Relaxed structures from a DFT study of SiH2N(C(CH3)(NCH(CH3)2))(CH(CH3)2) adsorbed on Co/Si-terminated CoSi2(110)

They can include metastable forms and reference structures, such as a clean host or a free molecule. Learned potentials proposed many of the starting structures, and made any amorphous part.

A slab (C8Co40H19N2Si81), relaxed in rev-vdW-DF2 with the first 72 atoms held:
150
Lattice="13.1029 0 0 -4.3676 12.3535 0 0 0 27.5" pbc="T T F"
Co 0 0 6
Co 6.551 0 6
Si 2.184 0.772 6
Si 8.735 0.772 6
Si 0 2.316 6
Si 6.551 2.316 6
Co 2.184 3.088 6
Co 8.735 3.088 6
Si 4.368 3.861 6
Si 10.919 3.861 6
Si 2.184 5.405 6
Si 8.735 5.405 6
Co -2.184 6.177 6
Co 4.368 6.177 6
Si 0 6.949 6
Si 6.551 6.949 6
Si -2.184 8.493 6
Si 4.368 8.493 6
Co 0 9.265 6
Co 6.552 9.265 6
Si 2.184 10.037 6
Si 8.735 10.037 6
Si 0 11.581 6
Si 6.551 11.581 6
Co 3.276 0 7.891
Co 9.827 0 7.891
Si 5.46 0.772 7.891
Si 12.011 0.772 7.891
Si 3.276 2.316 7.891
Si 9.827 2.316 7.891
Co -1.092 3.088 7.891
Co 5.459 3.088 7.891
Si 1.092 3.861 7.891
Si 7.643 3.861 7.891
Si -1.092 5.405 7.891
Si 5.46 5.405 7.891
Co 1.092 6.177 7.891
Co 7.643 6.177 7.891
Si 3.276 6.949 7.891
Si 9.827 6.949 7.891
Si 1.092 8.493 7.891
Si 7.643 8.493 7.891
Co -3.276 9.265 7.891
Co 3.276 9.265 7.891
Si -1.092 10.037 7.891
Si 5.46 10.037 7.891
Si -3.276 11.581 7.891
Si 3.276 11.581 7.891
Co 0 0 9.783
Co 6.551 0 9.783
Si 2.184 0.772 9.783
Si 8.735 0.772 9.783
Si 0 2.316 9.783
Si 6.551 2.316 9.783
Co 2.184 3.088 9.783
Co 8.735 3.088 9.783
Si 4.368 3.861 9.783
Si 10.919 3.861 9.783
Si 2.184 5.405 9.783
Si 8.735 5.405 9.783
Co -2.184 6.177 9.783
Co 4.368 6.177 9.783
Si 0 6.949 9.783
Si 6.551 6.949 9.783
Si -2.184 8.493 9.783
Si 4.368 8.493 9.783
Co 0 9.265 9.783
Co 6.552 9.265 9.783
Si 2.184 10.037 9.783
Si 8.735 10.037 9.783
Si 0 11.581 9.783
Si 6.551 11.581 9.783
Co 5.453 3.076 11.637
Co 12.003 3.087 11.61
Co 1.106 6.178 11.619
Co 3.291 9.269 11.608
Co -1.078 12.348 11.648
Co 5.455 12.346 11.618
Si 5.486 0.755 11.717
Si 12.011 0.771 11.688
Si 3.254 2.315 11.686
Si 9.818 2.308 11.693
Si 7.642 3.832 11.704
Si 1.097 3.852 11.698
Si -1.071 5.399 11.671
Si 5.441 5.377 11.662
Si 3.288 6.943 11.687
Si 9.849 6.936 11.696
Si 1.107 8.498 11.697
Si 7.615 8.512 11.721
Co -3.273 9.263 11.706
Si -1.054 10.036 11.702
Si 5.489 10.029 11.731
Si -3.265 11.62 11.672
Si 3.264 11.585 11.709
Co 7.62 6.204 11.825
Si -2.036 8.423 13.449
Si 8.674 10.165 13.401
Si 2.206 0.751 13.548
Si -0.053 2.369 13.547
Si 4.346 3.823 13.531
Si 8.877 5.28 13.45
Co -2.11 6.135 13.54
Si 4.306 8.508 13.524
Si -0.008 11.593 13.549
Co 0.004 0.045 13.558
Si 8.775 0.702 13.566
Si 6.507 2.318 13.562
Co 8.732 3.021 13.571
Co 2.163 3.065 13.561
Si 10.969 3.791 13.583
Si 2.166 5.41 13.555
Co 4.391 6.146 13.576
Si 0.1 6.913 13.583
Si 6.441 7.007 13.625
Co 0.069 9.275 13.576
Si 2.287 9.999 13.582
Si 6.498 11.652 13.562
Co 2.196 12.336 13.599
Co 6.575 9.321 13.684
H 8.943 7.614 14.928
N 6.922 7.928 15.247
Si 4.905 5.681 15.69
C 8.319 7.773 15.825
H 8.777 9.923 16.027
H 6.176 5.025 16.122
H 8.174 5.614 16.166
H 2.452 8.186 16.162
C 5.929 8.248 16.207
H 6.701 10.248 16.334
H 3.869 5.026 16.548
N 5.045 7.341 16.577
C 8.894 8.975 16.573
H 4.972 10.127 16.645
C 8.427 6.534 16.71
H 9.976 8.803 16.686
H 2.317 6.531 16.805
C 5.939 9.63 16.813
H 9.465 6.438 17.063
C 2.587 7.565 17.059
H 7.77 6.608 17.59
C 4.012 7.679 17.604
H 8.468 9.087 17.58
H 1.888 7.92 17.831
H 4.164 8.725 17.891
H 6.125 9.595 17.9
H 4.091 5.754 18.638
C 4.247 6.82 18.849
H 5.27 6.954 19.234
H 3.541 7.122 19.636

A slab (C8Co40H19N2Si81), relaxed in rev-vdW-DF2 with the first 72 atoms held:
150
Lattice="13.1029 0 0 -4.3676 12.3535 0 0 0 27.5" pbc="T T F"
Co 0 0 6
Co 6.551 0 6
Si 2.184 0.772 6
Si 8.735 0.772 6
Si 0 2.316 6
Si 6.551 2.316 6
Co 2.184 3.088 6
Co 8.735 3.088 6
Si 4.368 3.861 6
Si 10.919 3.861 6
Si 2.184 5.405 6
Si 8.735 5.405 6
Co -2.184 6.177 6
Co 4.368 6.177 6
Si 0 6.949 6
Si 6.551 6.949 6
Si -2.184 8.493 6
Si 4.368 8.493 6
Co 0 9.265 6
Co 6.552 9.265 6
Si 2.184 10.037 6
Si 8.735 10.037 6
Si 0 11.581 6
Si 6.551 11.581 6
Co 3.276 0 7.891
Co 9.827 0 7.891
Si 5.46 0.772 7.891
Si 12.011 0.772 7.891
Si 3.276 2.316 7.891
Si 9.827 2.316 7.891
Co -1.092 3.088 7.891
Co 5.459 3.088 7.891
Si 1.092 3.861 7.891
Si 7.643 3.861 7.891
Si -1.092 5.405 7.891
Si 5.46 5.405 7.891
Co 1.092 6.177 7.891
Co 7.643 6.177 7.891
Si 3.276 6.949 7.891
Si 9.827 6.949 7.891
Si 1.092 8.493 7.891
Si 7.643 8.493 7.891
Co -3.276 9.265 7.891
Co 3.276 9.265 7.891
Si -1.092 10.037 7.891
Si 5.46 10.037 7.891
Si -3.276 11.581 7.891
Si 3.276 11.581 7.891
Co 0 0 9.783
Co 6.551 0 9.783
Si 2.184 0.772 9.783
Si 8.735 0.772 9.783
Si 0 2.316 9.783
Si 6.551 2.316 9.783
Co 2.184 3.088 9.783
Co 8.735 3.088 9.783
Si 4.368 3.861 9.783
Si 10.919 3.861 9.783
Si 2.184 5.405 9.783
Si 8.735 5.405 9.783
Co -2.184 6.177 9.783
Co 4.368 6.177 9.783
Si 0 6.949 9.783
Si 6.551 6.949 9.783
Si -2.184 8.493 9.783
Si 4.368 8.493 9.783
Co 0 9.265 9.783
Co 6.552 9.265 9.783
Si 2.184 10.037 9.783
Si 8.735 10.037 9.783
Si 0 11.581 9.783
Si 6.551 11.581 9.783
Co -1.085 3.088 11.617
Co 5.467 3.11 11.641
Co 1.082 6.199 11.621
Co 7.637 6.183 11.636
Co 3.246 9.252 11.616
Co 5.462 12.35 11.618
Si 5.496 0.806 11.666
Si 12.002 0.778 11.677
Si 3.286 2.34 11.686
Si 9.821 2.324 11.703
Si 1.1 3.875 11.692
Si 7.666 3.858 11.707
Si -1.105 5.399 11.673
Si 5.446 5.426 11.709
Si 3.284 6.933 11.716
Si 9.826 6.918 11.681
Si 7.633 8.498 11.694
Co -3.242 9.261 11.695
Si 5.451 10.022 11.691
Si -3.297 11.579 11.689
Si 3.29 11.575 11.653
Si 1.054 8.503 11.758
Si -1.046 10.007 11.754
Co -1.064 12.319 11.793
Si 2.043 0.897 13.406
Co 6.614 0 13.505
Co 13.047 0.03 13.538
Si 6.565 2.311 13.533
Si 4.393 3.854 13.543
Co 10.905 6.118 13.549
Si -2.135 8.381 13.477
Si 4.311 8.525 13.548
Si 8.652 10.072 13.489
Si 8.791 0.771 13.553
Si -0.051 2.375 13.587
Co 2.189 3.143 13.56
Co 8.759 3.104 13.585
Si 10.974 3.801 13.558
Si 8.693 5.426 13.553
Si 2.126 5.468 13.57
Co 4.369 6.178 13.59
Si 0.03 6.838 13.582
Si 6.57 6.923 13.559
Co 6.517 9.248 13.563
Si 2.286 10.037 13.551
Si 0.145 11.542 13.556
Si 6.486 11.596 13.559
Co 0.064 9.171 13.826
H -2.365 10.81 14.964
N -0.31 10.775 15.214
Si 1.019 8.231 15.649
H 2.388 7.659 15.8
C -1.698 10.859 15.842
H 2.666 0.706 16.017
H 4.881 0.721 16.156
H -1.865 8.713 16.238
C 0.706 10.935 16.212
H 3.834 10.874 16.466
H 4.015 9.118 16.646
N 1.31 9.863 16.633
C -2.005 12.164 16.579
H 6.473 0.13 16.671
H 0.174 7.519 16.669
H -3.097 12.226 16.709
C 1.022 12.303 16.741
C -2 9.675 16.752
H -3.051 9.741 17.073
C 3.73 10.039 17.175
H -1.547 12.197 17.579
H -1.37 9.684 17.656
C 2.31 9.934 17.736
H 5.099 0.052 17.801
H 4.434 10.195 18.005
H 2.401 7.794 18.171
H 2.09 10.844 18.313
C 2.143 8.738 18.671
H 1.115 8.662 19.05
H 2.82 8.864 19.527

A slab (C8Co40H19N2Si81), relaxed in rev-vdW-DF2 with the first 72 atoms held:
150
Lattice="13.1029 0 0 -4.3676 12.3535 0 0 0 27.5" pbc="T T F"
Co 0 0 6
Co 6.551 0 6
Si 2.184 0.772 6
Si 8.735 0.772 6
Si 0 2.316 6
Si 6.551 2.316 6
Co 2.184 3.088 6
Co 8.735 3.088 6
Si 4.368 3.861 6
Si 10.919 3.861 6
Si 2.184 5.405 6
Si 8.735 5.405 6
Co -2.184 6.177 6
Co 4.368 6.177 6
Si 0 6.949 6
Si 6.551 6.949 6
Si -2.184 8.493 6
Si 4.368 8.493 6
Co 0 9.265 6
Co 6.552 9.265 6
Si 2.184 10.037 6
Si 8.735 10.037 6
Si 0 11.581 6
Si 6.551 11.581 6
Co 3.276 0 7.891
Co 9.827 0 7.891
Si 5.46 0.772 7.891
Si 12.011 0.772 7.891
Si 3.276 2.316 7.891
Si 9.827 2.316 7.891
Co -1.092 3.088 7.891
Co 5.459 3.088 7.891
Si 1.092 3.861 7.891
Si 7.643 3.861 7.891
Si -1.092 5.405 7.891
Si 5.46 5.405 7.891
Co 1.092 6.177 7.891
Co 7.643 6.177 7.891
Si 3.276 6.949 7.891
Si 9.827 6.949 7.891
Si 1.092 8.493 7.891
Si 7.643 8.493 7.891
Co -3.276 9.265 7.891
Co 3.276 9.265 7.891
Si -1.092 10.037 7.891
Si 5.46 10.037 7.891
Si -3.276 11.581 7.891
Si 3.276 11.581 7.891
Co 0 0 9.783
Co 6.551 0 9.783
Si 2.184 0.772 9.783
Si 8.735 0.772 9.783
Si 0 2.316 9.783
Si 6.551 2.316 9.783
Co 2.184 3.088 9.783
Co 8.735 3.088 9.783
Si 4.368 3.861 9.783
Si 10.919 3.861 9.783
Si 2.184 5.405 9.783
Si 8.735 5.405 9.783
Co -2.184 6.177 9.783
Co 4.368 6.177 9.783
Si 0 6.949 9.783
Si 6.551 6.949 9.783
Si -2.184 8.493 9.783
Si 4.368 8.493 9.783
Co 0 9.265 9.783
Co 6.552 9.265 9.783
Si 2.184 10.037 9.783
Si 8.735 10.037 9.783
Si 0 11.581 9.783
Si 6.551 11.581 9.783
Co 3.264 0.012 11.639
Co 9.812 0.019 11.609
Co 5.46 3.068 11.625
Co 12.002 3.101 11.635
Co 1.089 6.18 11.621
Co 3.272 9.26 11.614
Si 5.469 0.751 11.698
Si 12.002 0.769 11.689
Si 3.259 2.336 11.71
Si 9.798 2.334 11.723
Si 7.639 3.796 11.71
Si 1.106 3.86 11.689
Si 5.427 5.371 11.697
Si -1.086 5.461 11.69
Si 3.272 6.941 11.691
Si 9.847 6.935 11.713
Si 1.086 8.502 11.694
Si 7.631 8.493 11.688
Co 9.826 9.265 11.699
Si -1.06 10.062 11.675
Si 5.441 10.06 11.66
Si -3.288 11.614 11.699
Si 3.252 11.583 11.694
Co 7.682 6.131 11.831
Si 6.35 7.042 13.398
Si -2.046 8.501 13.423
Si 8.61 10.135 13.441
Si 0.004 2.344 13.515
Si 11.05 3.88 13.492
Co 6.475 9.309 13.516
Co 13.084 0.047 13.57
Si 8.733 0.661 13.554
Si 2.201 0.764 13.564
Si 6.466 2.294 13.578
Co 2.18 3.109 13.586
Si 4.413 3.805 13.578
Si 8.871 5.269 13.603
Si 2.087 5.428 13.568
Co 4.297 6.137 13.565
Si 0.088 6.941 13.577
Si 4.272 8.51 13.598
Co 0.045 9.308 13.57
Si 2.26 10.001 13.555
Si -0.053 11.621 13.555
Si 6.476 11.653 13.59
Co 2.158 12.319 13.582
Co 8.686 3.023 13.702
Co -2.136 6.23 13.666
H 8.123 7.529 14.887
N 9.566 6.086 15.228
H 8.415 3.01 15.283
Si 10.108 2.885 15.387
C 8.627 7.136 15.789
H -3.124 8.87 15.948
H 7.115 5.59 16.115
H 10.439 1.68 16.183
C 10.472 5.557 16.155
H -1.635 7.456 16.307
N 10.481 4.256 16.53
C 9.166 8.374 16.5
H 8.334 9.094 16.548
H 0.106 3.917 16.653
C 7.595 6.419 16.658
H -0.544 2.282 16.882
H -0.693 6.096 16.912
C -1.705 6.521 16.864
H 6.808 7.124 16.966
C -0.443 3.27 17.354
H 9.495 8.176 17.529
H 8.065 6.01 17.568
C 11.303 3.869 17.729
H -2.028 6.745 17.895
H 10.313 1.971 18.244
H 0.166 3.149 18.262
H -1.618 4.792 18.289
C 10.485 2.971 18.662
H 9.51 3.427 18.887
H 11.036 2.85 19.606

A slab (C8Co40H19N2Si81), relaxed in rev-vdW-DF2 with the first 72 atoms held:
150
Lattice="13.1029 0 0 -4.3676 12.3535 0 0 0 27.5" pbc="T T F"
Co 0 0 6
Co 6.551 0 6
Si 2.184 0.772 6
Si 8.735 0.772 6
Si 0 2.316 6
Si 6.551 2.316 6
Co 2.184 3.088 6
Co 8.735 3.088 6
Si 4.368 3.861 6
Si 10.919 3.861 6
Si 2.184 5.405 6
Si 8.735 5.405 6
Co -2.184 6.177 6
Co 4.368 6.177 6
Si 0 6.949 6
Si 6.551 6.949 6
Si -2.184 8.493 6
Si 4.368 8.493 6
Co 0 9.265 6
Co 6.552 9.265 6
Si 2.184 10.037 6
Si 8.735 10.037 6
Si 0 11.581 6
Si 6.551 11.581 6
Co 3.276 0 7.891
Co 9.827 0 7.891
Si 5.46 0.772 7.891
Si 12.011 0.772 7.891
Si 3.276 2.316 7.891
Si 9.827 2.316 7.891
Co -1.092 3.088 7.891
Co 5.459 3.088 7.891
Si 1.092 3.861 7.891
Si 7.643 3.861 7.891
Si -1.092 5.405 7.891
Si 5.46 5.405 7.891
Co 1.092 6.177 7.891
Co 7.643 6.177 7.891
Si 3.276 6.949 7.891
Si 9.827 6.949 7.891
Si 1.092 8.493 7.891
Si 7.643 8.493 7.891
Co -3.276 9.265 7.891
Co 3.276 9.265 7.891
Si -1.092 10.037 7.891
Si 5.46 10.037 7.891
Si -3.276 11.581 7.891
Si 3.276 11.581 7.891
Co 0 0 9.783
Co 6.551 0 9.783
Si 2.184 0.772 9.783
Si 8.735 0.772 9.783
Si 0 2.316 9.783
Si 6.551 2.316 9.783
Co 2.184 3.088 9.783
Co 8.735 3.088 9.783
Si 4.368 3.861 9.783
Si 10.919 3.861 9.783
Si 2.184 5.405 9.783
Si 8.735 5.405 9.783
Co -2.184 6.177 9.783
Co 4.368 6.177 9.783
Si 0 6.949 9.783
Si 6.551 6.949 9.783
Si -2.184 8.493 9.783
Si 4.368 8.493 9.783
Co 0 9.265 9.783
Co 6.552 9.265 9.783
Si 2.184 10.037 9.783
Si 8.735 10.037 9.783
Si 0 11.581 9.783
Si 6.551 11.581 9.783
Co 3.28 0.007 11.627
Co 5.463 3.096 11.619
Co 1.093 6.174 11.644
Co 7.638 6.171 11.62
Co 9.823 9.268 11.625
Si 5.467 0.777 11.676
Si 12.026 0.772 11.708
Si 3.272 2.332 11.706
Si 9.826 2.318 11.687
Co -1.089 3.092 11.657
Si 1.113 3.854 11.707
Si 7.654 3.853 11.698
Si -1.099 5.427 11.686
Si 5.448 5.41 11.715
Si 3.285 6.923 11.705
Si 9.832 6.943 11.693
Si 1.069 8.493 11.7
Si 7.643 8.488 11.684
Co 3.273 9.254 11.66
Si -1.085 10.033 11.701
Si 5.465 10.025 11.699
Si -3.271 11.581 11.685
Si 3.27 11.581 11.694
Co 9.827 0 11.755
Co 6.539 0.025 13.534
Si 0.027 2.313 13.526
Si 10.896 3.892 13.493
Si 2.158 5.422 13.548
Si 0.005 6.936 13.543
Si 4.401 8.436 13.489
Si -2.233 8.524 13.547
Co 6.578 9.223 13.542
Si 2.131 10.064 13.489
Si -0.021 11.6 13.549
Co -4.315 12.351 13.544
Si 2.239 0.768 13.553
Si 8.738 0.819 13.634
Si 6.52 2.345 13.565
Co 2.21 3.104 13.592
Co 8.743 3.096 13.595
Si 4.442 3.801 13.576
Si 8.699 5.437 13.557
Co 4.363 6.137 13.596
Co -2.188 6.192 13.564
Si 6.594 6.892 13.578
Co -0.024 9.259 13.579
Si 8.772 10.015 13.573
Si 6.604 11.556 13.564
H 4.233 10.721 15.028
N 5.5 12.348 15.163
Si 8.817 2.934 15.793
C 4.703 11.245 15.878
H 6.363 9.814 16.024
H 7.771 11.53 16.026
C 10.656 0.74 16.085
H 7.285 0.105 16.165
H -0.584 3.571 16.292
H 12.787 0.776 16.425
N 10.284 1.925 16.506
C 11.93 0.1 16.576
H 7.71 2.292 16.577
H 9.073 4.197 16.553
C 5.534 10.214 16.634
C 3.597 11.817 16.75
H 11.152 4.613 16.757
H 4.873 9.365 16.867
C -1.275 3.822 17.11
H 3.002 10.984 17.153
H 8.36 0.046 17.597
C 11.075 2.587 17.601
H 5.934 10.597 17.585
H 7.503 12.208 17.649
H 11.825 1.865 17.939
H -0.682 4.226 17.945
H 9.414 3.635 18.581
C 10.164 2.865 18.8
H 9.645 1.951 19.122
H 10.786 3.219 19.635
